Relaxed structures from a DFT study of MoF3 adsorbed on Mo/N-terminated β-Mo2N(001)

They can include metastable forms and reference structures, such as a clean host or a free molecule. Learned potentials proposed many of the starting structures, and made any amorphous part.

A slab (F3Mo73N36), relaxed in rev-vdW-DF2 with the first 72 atoms held:
112
Lattice="12.0037 0 0 -3.0009 9.0027 0 0 0 27.5" pbc="T T F"
Mo 1.511 1.5 6
Mo 7.512 1.5 6
Mo -1.49 4.501 6
Mo 4.511 4.501 6
Mo 1.51 7.502 6
Mo 7.512 7.502 6
N 0.01 0 6.094
N 6.012 0 6.094
N 3.011 3.001 6.094
N 9.013 3.001 6.094
N 0.01 6.002 6.094
N 6.012 6.002 6.094
Mo 4.511 1.5 6.189
Mo 10.513 1.5 6.189
Mo 1.511 4.501 6.189
Mo 7.512 4.501 6.189
Mo -1.49 7.502 6.189
Mo 4.511 7.502 6.189
Mo 3.011 0 7.997
Mo 9.013 0 7.997
Mo 0.01 3.001 7.997
Mo 6.012 3.001 7.997
Mo 3.011 6.002 7.997
Mo 9.013 6.002 7.997
N 1.511 1.5 8.091
N 7.512 1.5 8.091
N -1.49 4.501 8.091
N 4.511 4.501 8.091
N 1.51 7.502 8.091
N 7.512 7.502 8.091
Mo 0.01 0 8.185
Mo 6.012 0 8.185
Mo 3.011 3.001 8.185
Mo 9.013 3.001 8.185
Mo 0.01 6.002 8.185
Mo 6.012 6.002 8.185
Mo 4.511 1.5 9.993
Mo 10.513 1.5 9.993
Mo 1.511 4.501 9.993
Mo 7.512 4.501 9.993
Mo -1.49 7.502 9.993
Mo 4.511 7.502 9.993
N 3.011 0 10.088
N 9.013 0 10.088
N 0.01 3.001 10.088
N 6.012 3.001 10.088
N 3.011 6.002 10.088
N 9.013 6.002 10.088
Mo 1.511 1.5 10.182
Mo 7.512 1.5 10.182
Mo -1.49 4.501 10.182
Mo 4.511 4.501 10.182
Mo 1.51 7.502 10.182
Mo 7.512 7.502 10.182
Mo 0.01 0 11.99
Mo 6.012 0 11.99
Mo 3.011 3.001 11.99
Mo 9.013 3.001 11.99
Mo 0.01 6.002 11.99
Mo 6.012 6.002 11.99
N 4.511 1.5 12.084
N 10.513 1.5 12.084
N 1.511 4.501 12.084
N 7.512 4.501 12.084
N -1.49 7.502 12.084
N 4.511 7.502 12.084
Mo 3.011 0 12.179
Mo 9.013 0 12.179
Mo 0.01 3.001 12.179
Mo 6.012 3.001 12.179
Mo 3.011 6.002 12.179
Mo 9.013 6.002 12.179
N 3.018 2.999 14.026
N 0.009 6.01 14.026
N 3.029 8.988 14.048
N -0.002 0.018 14.059
N 9.018 3.002 14.062
Mo 4.534 4.466 14.072
N 6.014 6 14.053
Mo 1.477 7.52 14.075
Mo 1.515 1.536 14.152
Mo 4.519 1.472 14.249
Mo 7.532 1.486 14.164
Mo -1.462 4.509 14.154
Mo 1.474 4.466 14.249
Mo 7.493 7.517 14.165
Mo 4.582 7.559 14.234
Mo 10.5 1.496 14.273
Mo 7.502 4.49 14.263
Mo -1.487 7.537 14.253
Mo 6.029 0.033 16.043
Mo 6.013 2.999 15.97
Mo 8.994 5.997 15.966
Mo -2.98 8.96 16.047
Mo 0.015 8.995 15.965
Mo 6.003 8.991 15.987
Mo 0.039 3.038 16.109
Mo 2.972 3.006 16.087
Mo 8.969 3.008 16.053
Mo 0.03 5.967 16.088
Mo 6.051 6.022 16.054
N 4.582 4.487 16.203
Mo 2.926 5.907 16.221
N 1.517 7.561 16.216
N 1.512 1.447 16.284
N 10.451 4.52 16.276
N 7.529 1.495 16.36
N 7.514 7.519 16.362
Mo 1.738 4.722 17.853
F 0.087 3.088 18.144
F 3.011 3.192 18.198
F 0.216 6.003 18.198

A slab (F3Mo73N36), relaxed in rev-vdW-DF2 with the first 72 atoms held:
112
Lattice="12.0037 0 0 -3.0009 9.0027 0 0 0 27.5" pbc="T T F"
Mo 1.511 1.5 6
Mo 7.512 1.5 6
Mo -1.49 4.501 6
Mo 4.511 4.501 6
Mo 1.51 7.502 6
Mo 7.512 7.502 6
N 0.01 0 6.094
N 6.012 0 6.094
N 3.011 3.001 6.094
N 9.013 3.001 6.094
N 0.01 6.002 6.094
N 6.012 6.002 6.094
Mo 4.511 1.5 6.189
Mo 10.513 1.5 6.189
Mo 1.511 4.501 6.189
Mo 7.512 4.501 6.189
Mo -1.49 7.502 6.189
Mo 4.511 7.502 6.189
Mo 3.011 0 7.997
Mo 9.013 0 7.997
Mo 0.01 3.001 7.997
Mo 6.012 3.001 7.997
Mo 3.011 6.002 7.997
Mo 9.013 6.002 7.997
N 1.511 1.5 8.091
N 7.512 1.5 8.091
N -1.49 4.501 8.091
N 4.511 4.501 8.091
N 1.51 7.502 8.091
N 7.512 7.502 8.091
Mo 0.01 0 8.185
Mo 6.012 0 8.185
Mo 3.011 3.001 8.185
Mo 9.013 3.001 8.185
Mo 0.01 6.002 8.185
Mo 6.012 6.002 8.185
Mo 4.511 1.5 9.993
Mo 10.513 1.5 9.993
Mo 1.511 4.501 9.993
Mo 7.512 4.501 9.993
Mo -1.49 7.502 9.993
Mo 4.511 7.502 9.993
N 3.011 0 10.088
N 9.013 0 10.088
N 0.01 3.001 10.088
N 6.012 3.001 10.088
N 3.011 6.002 10.088
N 9.013 6.002 10.088
Mo 1.511 1.5 10.182
Mo 7.512 1.5 10.182
Mo -1.49 4.501 10.182
Mo 4.511 4.501 10.182
Mo 1.51 7.502 10.182
Mo 7.512 7.502 10.182
Mo 0.01 0 11.99
Mo 6.012 0 11.99
Mo 3.011 3.001 11.99
Mo 9.013 3.001 11.99
Mo 0.01 6.002 11.99
Mo 6.012 6.002 11.99
N 4.511 1.5 12.084
N 10.513 1.5 12.084
N 1.511 4.501 12.084
N 7.512 4.501 12.084
N -1.49 7.502 12.084
N 4.511 7.502 12.084
Mo 3.011 0 12.178
Mo 9.013 0 12.178
Mo 0.01 3.001 12.178
Mo 6.012 3.001 12.178
Mo 3.011 6.002 12.178
Mo 9.013 6.002 12.178
N 6.012 0.002 14.05
N 3.011 2.999 14.05
N 0.026 5.982 14.046
N 5.995 6.022 14.046
Mo 1.515 1.476 14.14
Mo 7.507 1.525 14.14
N 9.001 3.01 14.064
Mo 10.492 4.5 14.142
Mo 7.533 7.503 14.142
N -2.979 8.993 14.064
Mo 4.494 4.516 14.153
Mo 7.513 4.517 14.249
Mo -1.491 7.487 14.249
Mo 1.527 7.487 14.153
Mo 4.511 1.501 14.255
Mo 10.513 1.5 14.251
Mo 1.562 4.542 14.253
Mo 4.46 7.462 14.253
Mo 3.015 0.001 15.974
Mo 5.966 0.003 16.043
Mo 9.005 0.002 15.99
Mo 0.018 2.999 15.99
Mo 3.057 2.998 16.043
Mo 6.007 3 15.974
Mo 3.011 6.002 15.978
Mo 6.029 5.954 16.035
Mo 9.013 6.002 15.977
Mo -0.007 6.05 16.035
Mo 11.926 0.077 16.134
Mo 9.1 2.924 16.133
N 1.574 1.487 16.265
N 7.449 1.514 16.266
N 4.507 4.513 16.34
N -1.489 4.554 16.272
N 7.511 7.45 16.271
N 1.515 7.49 16.34
Mo 10.515 1.498 17.827
F 9.094 0.088 18.07
F -0.071 2.911 18.071
F 10.52 1.492 19.726

A slab (F3Mo73N36), relaxed in rev-vdW-DF2 with the first 72 atoms held:
112
Lattice="12.0037 0 0 -3.0009 9.0027 0 0 0 27.5" pbc="T T F"
Mo 1.511 1.5 6
Mo 7.512 1.5 6
Mo -1.49 4.501 6
Mo 4.511 4.501 6
Mo 1.51 7.502 6
Mo 7.512 7.502 6
N 0.01 0 6.094
N 6.012 0 6.094
N 3.011 3.001 6.094
N 9.013 3.001 6.094
N 0.01 6.002 6.094
N 6.012 6.002 6.094
Mo 4.511 1.5 6.189
Mo 10.513 1.5 6.189
Mo 1.511 4.501 6.189
Mo 7.512 4.501 6.189
Mo -1.49 7.502 6.189
Mo 4.511 7.502 6.189
Mo 3.011 0 7.997
Mo 9.013 0 7.997
Mo 0.01 3.001 7.997
Mo 6.012 3.001 7.997
Mo 3.011 6.002 7.997
Mo 9.013 6.002 7.997
N 1.511 1.5 8.091
N 7.512 1.5 8.091
N -1.49 4.501 8.091
N 4.511 4.501 8.091
N 1.51 7.502 8.091
N 7.512 7.502 8.091
Mo 0.01 0 8.185
Mo 6.012 0 8.185
Mo 3.011 3.001 8.185
Mo 9.013 3.001 8.185
Mo 0.01 6.002 8.185
Mo 6.012 6.002 8.185
Mo 4.511 1.5 9.993
Mo 10.513 1.5 9.993
Mo 1.511 4.501 9.993
Mo 7.512 4.501 9.993
Mo -1.49 7.502 9.993
Mo 4.511 7.502 9.993
N 3.011 0 10.088
N 9.013 0 10.088
N 0.01 3.001 10.088
N 6.012 3.001 10.088
N 3.011 6.002 10.088
N 9.013 6.002 10.088
Mo 1.511 1.5 10.182
Mo 7.512 1.5 10.182
Mo -1.49 4.501 10.182
Mo 4.511 4.501 10.182
Mo 1.51 7.502 10.182
Mo 7.512 7.502 10.182
Mo 0.01 0 11.99
Mo 6.012 0 11.99
Mo 3.011 3.001 11.99
Mo 9.013 3.001 11.99
Mo 0.01 6.002 11.99
Mo 6.012 6.002 11.99
N 4.511 1.5 12.084
N 10.513 1.5 12.084
N 1.511 4.501 12.084
N 7.512 4.501 12.084
N -1.49 7.502 12.084
N 4.511 7.502 12.084
Mo 3.011 0 12.178
Mo 9.013 0 12.178
Mo 0.01 3.001 12.178
Mo 6.012 3.001 12.178
Mo 3.011 6.002 12.178
Mo 9.013 6.002 12.178
N 6.013 0.011 14.04
N 3.005 3.006 14.049
N 9.012 2.99 14.037
N 6.01 6.003 14.048
Mo 4.444 4.568 14.069
N 0.009 6.005 14.056
N -2.986 8.998 14.066
Mo 1.516 1.494 14.166
Mo 4.476 1.46 14.249
Mo 7.502 1.513 14.162
Mo 7.559 4.521 14.244
Mo 10.503 4.479 14.151
Mo 1.516 7.529 14.16
Mo 7.559 7.452 14.157
Mo 10.517 1.512 14.266
Mo 1.509 4.516 14.263
Mo -1.481 7.5 14.268
Mo 4.48 7.496 14.266
Mo 2.999 0.005 15.978
Mo 0.013 2.986 15.97
Mo 2.981 2.998 16.043
Mo 0.021 5.989 16.048
Mo 3.009 6.013 15.984
Mo 6.025 6.01 16.038
Mo 9.044 5.981 15.979
Mo 6.113 8.903 15.95
Mo 0 0.006 16.058
Mo 5.954 0.003 16.113
Mo 9 3.044 16.111
Mo 5.924 3.084 16.078
N 7.737 1.261 16.301
N 1.506 1.493 16.347
N -1.454 4.489 16.314
N 4.451 4.559 16.275
N 1.471 7.501 16.32
N 7.6 7.413 16.368
Mo 6.824 2.196 17.974
F 5.888 0.384 18.216
F 8.626 3.142 18.218
F 6.116 2.885 19.595

A slab (F3Mo73N36), relaxed in rev-vdW-DF2 with the first 72 atoms held:
112
Lattice="12.0037 0 0 -3.0009 9.0027 0 0 0 27.5" pbc="T T F"
Mo 1.511 1.5 6
Mo 7.512 1.5 6
Mo -1.49 4.501 6
Mo 4.511 4.501 6
Mo 1.51 7.502 6
Mo 7.512 7.502 6
N 0.01 0 6.094
N 6.012 0 6.094
N 3.011 3.001 6.094
N 9.013 3.001 6.094
N 0.01 6.002 6.094
N 6.012 6.002 6.094
Mo 4.511 1.5 6.189
Mo 10.513 1.5 6.189
Mo 1.511 4.501 6.189
Mo 7.512 4.501 6.189
Mo -1.49 7.502 6.189
Mo 4.511 7.502 6.189
Mo 3.011 0 7.997
Mo 9.013 0 7.997
Mo 0.01 3.001 7.997
Mo 6.012 3.001 7.997
Mo 3.011 6.002 7.997
Mo 9.013 6.002 7.997
N 1.511 1.5 8.091
N 7.512 1.5 8.091
N -1.49 4.501 8.091
N 4.511 4.501 8.091
N 1.51 7.502 8.091
N 7.512 7.502 8.091
Mo 0.01 0 8.185
Mo 6.012 0 8.185
Mo 3.011 3.001 8.185
Mo 9.013 3.001 8.185
Mo 0.01 6.002 8.185
Mo 6.012 6.002 8.185
Mo 4.511 1.5 9.993
Mo 10.513 1.5 9.993
Mo 1.511 4.501 9.993
Mo 7.512 4.501 9.993
Mo -1.49 7.502 9.993
Mo 4.511 7.502 9.993
N 3.011 0 10.088
N 9.013 0 10.088
N 0.01 3.001 10.088
N 6.012 3.001 10.088
N 3.011 6.002 10.088
N 9.013 6.002 10.088
Mo 1.511 1.5 10.182
Mo 7.512 1.5 10.182
Mo -1.49 4.501 10.182
Mo 4.511 4.501 10.182
Mo 1.51 7.502 10.182
Mo 7.512 7.502 10.182
Mo 0.01 0 11.99
Mo 6.012 0 11.99
Mo 3.011 3.001 11.99
Mo 9.013 3.001 11.99
Mo 0.01 6.002 11.99
Mo 6.012 6.002 11.99
N 4.511 1.5 12.084
N 10.513 1.5 12.084
N 1.511 4.501 12.084
N 7.512 4.501 12.084
N -1.49 7.502 12.084
N 4.511 7.502 12.084
Mo 3.011 0 12.178
Mo 9.013 0 12.178
Mo 0.01 3.001 12.178
Mo 6.012 3.001 12.178
Mo 3.011 6.002 12.178
Mo 9.013 6.002 12.178
N 3.016 3 14.028
N 0.012 6.008 14.027
N 3.028 8.99 14.046
N -0.002 0.014 14.062
N 9.015 3.004 14.065
Mo 4.531 4.472 14.064
N 6.012 6.002 14.051
Mo 1.485 7.519 14.071
Mo 1.508 1.543 14.162
Mo 7.533 1.48 14.165
Mo -1.459 4.508 14.162
Mo 7.489 7.517 14.171
Mo 4.578 7.559 14.237
Mo 4.512 1.478 14.253
Mo 10.483 1.479 14.257
Mo 1.471 4.464 14.259
Mo 7.501 4.487 14.264
Mo -1.492 7.524 14.254
Mo 6.025 0.041 16.041
Mo 6.018 3.001 15.963
Mo 8.996 6.001 15.963
Mo 0.013 8.996 15.958
Mo 6.01 8.995 15.993
Mo 2.945 2.995 16.098
Mo 8.987 3.003 16.058
Mo 0.069 3.071 16.069
Mo 0.013 5.942 16.099
Mo 6.056 6.019 16.05
Mo -2.979 8.977 16.051
N 4.572 4.479 16.182
Mo 2.915 5.897 16.209
N 1.504 7.558 16.196
N 1.489 1.459 16.31
N 10.457 4.501 16.301
N 7.533 1.492 16.355
N 7.519 7.518 16.362
Mo 1.759 4.75 17.93
F 3.024 3.174 18.178
F 0.191 6.021 18.18
F 2.199 5.184 19.73
